Relaxed surfaces of PbGe2O6 (P-31m)

Miller indices refer to the conventional cell with roughly a = 5.0 Å, c = 4.5 Å. A slab's termination, or an adsorbate's site, needn't be the most stable one. Unless it was free, the lattice is the bulk crystal's, which may come from another functional.

A (11-22) slab (28 Ge, 84 O and 14 Pb atoms), relaxed in r2SCAN:
126
Lattice="8.5711 0 0 0 13.4846 0 0 0 25.0995" pbc="T T F"
O 8.354 1.658 6.849
O 0.001 7.755 6.936
O 2.467 1.598 7.34
O 2.541 8.328 7.301
O 6.038 8.333 7.305
Pb 8.548 10.22 7.275
O 0.1 12.8 7.312
O 5.878 1.578 7.375
O 8.564 5.545 7.433
O 2.69 5.6 7.512
O 5.867 5.605 7.513
Ge 7.163 0.325 7.634
Ge 1.482 6.888 7.613
Ge 7.086 6.886 7.61
O 2.821 12.275 7.592
O 6.036 12.419 7.577
Ge 1.658 0.07 7.729
Pb 8.516 3.508 7.667
O 4.301 10.006 8.716
O 4.243 3.274 8.778
O 1.561 3.461 9.035
O 6.907 3.489 9.043
Pb 4.272 5.468 9.013
Ge 2.849 8.849 9.044
O 1.536 10.161 8.979
O 7.019 10.175 8.981
Pb 4.395 12.169 9.027
Ge 2.835 2.097 9.119
Ge 5.721 8.834 9.058
Ge 5.657 2.099 9.154
O 1.498 0.713 9.413
O 7.13 0.816 9.379
O 4.262 0.892 9.401
O 1.491 7.42 9.354
O 7.074 7.421 9.355
O 4.281 7.646 9.354
O 8.55 5.082 10.515
O 0.007 11.849 10.475
O 2.732 5.247 10.694
O 5.796 5.247 10.699
O 2.775 11.996 10.678
O 5.856 12.021 10.671
Ge 7.139 10.639 10.775
Ge 1.462 10.659 10.764
Ge 1.431 3.908 10.855
Ge 7.098 3.909 10.861
Pb 8.564 7.281 10.905
O 2.746 9.272 10.91
O 5.825 9.282 10.916
Pb 0.002 0.524 10.979
O 2.724 2.535 10.967
O 5.8 2.531 10.984
O 8.55 2.723 11.127
O 0.007 9.473 11.124
O 4.296 0.161 12.218
O 4.267 6.902 12.194
O 1.58 0.325 12.433
O 6.996 0.322 12.434
O 1.56 7.064 12.381
O 6.978 7.063 12.378
Ge 2.864 5.706 12.52
Ge 5.671 5.706 12.52
Pb 4.268 9.078 12.472
Ge 2.879 12.448 12.52
Ge 5.702 12.448 12.52
Pb 4.268 2.335 12.567
O 1.58 11.087 12.607
O 6.996 11.09 12.605
O 1.56 4.349 12.658
O 6.978 4.349 12.662
O 4.267 4.51 12.845
O 4.296 11.251 12.822
O 0.007 1.94 13.916
O 8.55 8.689 13.912
O 2.746 2.14 14.129
O 5.825 2.131 14.123
Pb 8.564 4.131 14.134
O 2.724 8.877 14.073
O 5.8 8.881 14.055
Pb 0.002 10.888 14.06
Ge 1.431 7.505 14.184
Ge 7.098 7.503 14.178
Ge 1.462 0.753 14.275
Ge 7.139 0.773 14.264
O 2.732 6.166 14.345
O 5.796 6.165 14.341
O 2.775 12.901 14.362
O 5.856 12.876 14.368
O 8.55 6.331 14.524
O 0.007 13.048 14.565
O 4.262 10.52 15.638
O 1.498 10.699 15.627
O 4.281 3.766 15.686
O 1.491 3.993 15.685
O 7.074 3.992 15.685
O 7.13 10.596 15.661
Ge 2.835 9.316 15.921
Ge 5.657 9.314 15.885
Ge 2.849 2.564 15.995
Ge 5.721 2.579 15.981
Pb 4.272 5.945 16.026
O 6.907 7.923 15.997
O 1.561 7.951 16.004
Pb 4.395 12.728 16.012
O 7.019 1.237 16.058
O 1.536 1.251 16.061
O 4.301 1.407 16.323
O 4.243 8.138 16.262
Ge 1.658 11.342 17.31
Ge 1.482 4.524 17.426
Ge 7.086 4.527 17.429
Pb 8.516 7.904 17.372
Ge 7.163 11.088 17.405
O 2.821 12.622 17.448
O 2.69 5.813 17.528
O 5.867 5.808 17.527
O 6.036 12.478 17.462
O 8.564 5.868 17.606
O 2.541 3.084 17.738
O 6.038 3.08 17.735
O 2.467 9.814 17.699
O 5.878 9.834 17.665
O 0.1 12.097 17.727
Pb 8.548 1.193 17.764
O 0.001 3.657 18.104
O 8.354 9.754 18.19
